Relaxed structures: Fm-3m Al(100) on Ibam SiS2(010)

4 cells of Al(100) on 1 of SiS2(010), with [01-1] along [001]; the film is strained by −0.8% and −1.8% in the plane and +1.6% along its normal. The learned potential PET-MAD placed the film on the substrate, for up to three pairs of terminations. DFT then relaxed up to 6 Å on each side of the interface, with the rest of the substrate held and the rest of the film rigid, and the same atoms of each slab alone.

The strained slab of Fm-3m Al(100) alone (Al24), relaxed in r2SCAN+rVV10:
24
Lattice="5.5245 0 0 0 5.5796 0 0 0 24" pbc="T T F"
Al 2.71 1.357 6.861
Al 5.472 1.357 6.861
Al 2.71 4.147 6.861
Al 5.472 4.147 6.861
Al 1.329 2.752 8.892
Al 4.091 2.752 8.892
Al 1.329 5.542 8.892
Al 4.091 5.542 8.892
Al 2.71 1.357 10.97
Al 5.473 1.357 10.97
Al 2.71 4.147 10.97
Al 5.473 4.147 10.97
Al 1.33 2.752 13.017
Al 4.092 2.752 13.017
Al 1.33 5.542 13.017
Al 4.092 5.542 13.017
Al 2.708 1.357 15.054
Al 5.471 1.357 15.054
Al 2.708 4.147 15.054
Al 5.471 4.147 15.054
Al 1.328 2.75 17.103
Al 4.09 2.75 17.103
Al 1.328 5.54 17.103
Al 4.09 5.54 17.103
